Relaxed structures: P63/mmc Ru(10-10) on Pm-3m BaZrO3(100)

3 cells of Ru(10-10) on 2 of BaZrO3(100), with [0001] along [010]; the film is strained by +3.6% and −1.7% in the plane and −0.5% along its normal. The learned potential PET-MAD placed the film on the substrate, for up to three pairs of terminations. DFT then relaxed up to 6 Å on each side of the interface, with the rest of the substrate held and the rest of the film rigid, and the same atoms of each slab alone.

The interface (Ba10O30Ru30Zr10), relaxed in r2SCAN+rVV10:
80
Lattice="4.1947 0 0 0 8.3894 0 0 0 44.8" pbc="T T F"
O 2.089 2.092 7.011
O 2.089 6.287 7.011
Ba 0.007 0.002 7.161
Ba 0.007 4.197 7.161
Zr 2.098 2.097 9.053
O 4.193 2.091 9.079
O 2.095 4.192 9.078
Zr 2.098 6.291 9.053
O 4.193 6.285 9.079
O 2.095 8.387 9.078
Ba 0 -0.001 11.226
O 2.097 2.096 11.203
Ba 0 4.194 11.226
O 2.097 6.29 11.203
O 2.097 0 13.293
O 0 2.097 13.293
Zr 2.097 2.097 13.293
O 2.097 4.195 13.293
O 0 6.292 13.293
Zr 2.097 6.292 13.293
Ba 0 0 15.39
O 2.097 2.097 15.39
Ba 0 4.195 15.39
O 2.097 6.292 15.39
O 2.097 0 17.488
O 0 2.097 17.488
Zr 2.097 2.097 17.488
O 2.097 4.195 17.488
O 0 6.292 17.488
Zr 2.097 6.292 17.488
Ba 0 0 19.585
O 2.097 2.097 19.585
Ba 0 4.195 19.585
O 2.097 6.292 19.585
O 2.098 4.195 21.644
O 2.098 0 21.678
O 0.001 2.103 21.687
Zr 2.098 2.102 21.677
O 0.001 6.287 21.687
Zr 2.098 6.288 21.677
Ba 0.001 0 23.77
O 2.098 2.156 23.779
Ba 0.001 4.195 23.779
O 2.098 6.234 23.778
O 2.099 0.001 25.585
O 0.002 1.993 25.845
O 2.099 4.196 25.773
O 0.002 6.399 25.844
Zr 2.099 2.055 25.851
Zr 2.099 6.333 25.851
Ru 0.002 1.48 27.936
Ru 0.002 6.908 27.936
Ru 0.002 4.193 27.962
Ru 2.099 -0.001 28.608
Ru 2.1 2.812 28.736
Ru 2.1 5.577 28.736
Ru 0.002 8.388 30.149
Ru 0.002 2.787 30.199
Ru 0.002 5.6 30.199
Ru 2.099 1.38 30.925
Ru 2.099 7.008 30.924
Ru 2.099 4.194 30.983
Ru 0.002 1.395 32.53
Ru 0.002 6.993 32.53
Ru 0.002 4.194 32.554
Ru 2.099 -0.001 33.266
Ru 2.099 2.796 33.266
Ru 2.099 5.592 33.266
Ru 0.001 2.794 34.854
Ru 0.001 5.591 34.854
Ru 0.001 8.387 34.854
Ru 2.1 1.396 35.607
Ru 2.1 4.193 35.607
Ru 2.1 6.989 35.607
Ru 0.003 1.395 37.141
Ru 0.003 4.191 37.141
Ru 0.003 6.988 37.141
Ru 2.095 2.793 37.786
Ru 2.095 5.59 37.786
Ru 2.095 8.386 37.786

The strained slab of P63/mmc Ru(10-10) alone (Ru30), relaxed in r2SCAN+rVV10:
30
Lattice="4.1947 0 0 0 8.3894 0 0 0 23.04" pbc="T T F"
Ru 0.008 1.399 6.596
Ru 0.008 4.195 6.596
Ru 0.008 6.992 6.596
Ru 2.105 0 7.302
Ru 2.105 2.797 7.302
Ru 2.105 5.593 7.302
Ru 0.008 0 8.816
Ru 0.008 2.797 8.816
Ru 0.008 5.593 8.816
Ru 2.105 1.399 9.575
Ru 2.105 4.195 9.575
Ru 2.105 6.992 9.575
Ru 0.008 1.399 11.148
Ru 0.008 4.195 11.148
Ru 0.008 6.992 11.148
Ru 2.105 0.001 11.886
Ru 2.105 2.797 11.886
Ru 2.105 5.594 11.886
Ru 0.007 -0.001 13.474
Ru 0.007 2.796 13.474
Ru 0.007 5.592 13.474
Ru 2.106 1.398 14.227
Ru 2.106 4.194 14.227
Ru 2.106 6.991 14.227
Ru 0.009 1.396 15.762
Ru 0.009 4.192 15.762
Ru 0.009 6.989 15.762
Ru 2.101 2.795 16.407
Ru 2.101 5.591 16.407
Ru 2.101 8.388 16.407

The interface (Ba10O30Ru30Zr10), relaxed in r2SCAN+rVV10:
80
Lattice="4.1947 0 0 0 8.3894 0 0 0 44.8" pbc="T T F"
O 0.002 2.095 6.984
Zr 2.095 2.093 7.012
O 2.101 4.192 6.985
O 0.002 6.289 6.984
Zr 2.095 6.288 7.012
O 2.101 8.387 6.985
Ba 4.193 4.192 8.919
Ba 4.193 8.387 8.919
O 2.1 2.096 8.995
O 2.1 6.29 8.995
O 0.001 2.095 11.105
Zr 2.095 2.096 11.114
O 2.1 4.194 11.107
O 0.001 6.289 11.105
Zr 2.095 6.291 11.114
O 2.1 8.388 11.107
Ba 0 0 13.189
O 2.097 2.097 13.189
Ba 0 4.195 13.189
O 2.097 6.292 13.189
O 2.097 0 15.287
O 0 2.097 15.287
Zr 2.097 2.097 15.287
O 2.097 4.195 15.287
O 0 6.292 15.287
Zr 2.097 6.292 15.287
Ba 0 0 17.384
O 2.097 2.097 17.384
Ba 0 4.195 17.384
O 2.097 6.292 17.384
O 2.097 0 19.482
O 0 2.097 19.482
Zr 2.097 2.097 19.482
O 2.097 4.195 19.482
O 0 6.292 19.482
Zr 2.097 6.292 19.482
Ba 0 0 21.554
O 2.097 2.137 21.578
Ba 0 4.196 21.557
O 2.097 6.254 21.578
O 2.097 0.001 23.542
O 0 2.114 23.644
O 0 6.277 23.644
Zr 2.097 2.092 23.683
O 2.097 4.196 23.735
Zr 2.097 6.299 23.684
Ba 0 0.001 25.543
Ba 0 4.195 25.619
O 2.097 1.937 25.783
O 2.097 6.457 25.784
Ru 2.097 1.519 27.875
Ru 2.097 6.884 27.876
Ru 2.097 4.202 28.136
Ru 0 0.007 28.724
Ru 0 2.768 28.751
Ru 0 5.635 28.751
Ru 2.097 0.007 30.195
Ru 2.097 2.772 30.264
Ru 2.097 5.631 30.265
Ru 0 1.377 30.997
Ru 4.194 4.202 31.004
Ru 0 7.027 30.997
Ru 2.097 1.4 32.581
Ru 2.097 4.201 32.59
Ru 2.097 7.003 32.581
Ru 0 0.007 33.314
Ru 0 2.804 33.314
Ru 0 5.6 33.314
Ru 2.096 0.006 34.902
Ru 2.096 2.802 34.902
Ru 2.096 5.599 34.902
Ru 0.001 1.404 35.655
Ru 0.001 4.201 35.655
Ru 0.001 6.997 35.655
Ru 2.098 1.403 37.189
Ru 2.098 4.199 37.189
Ru 2.098 6.995 37.189
Ru 4.191 0.005 37.834
Ru 4.191 2.801 37.834
Ru 4.191 5.598 37.834
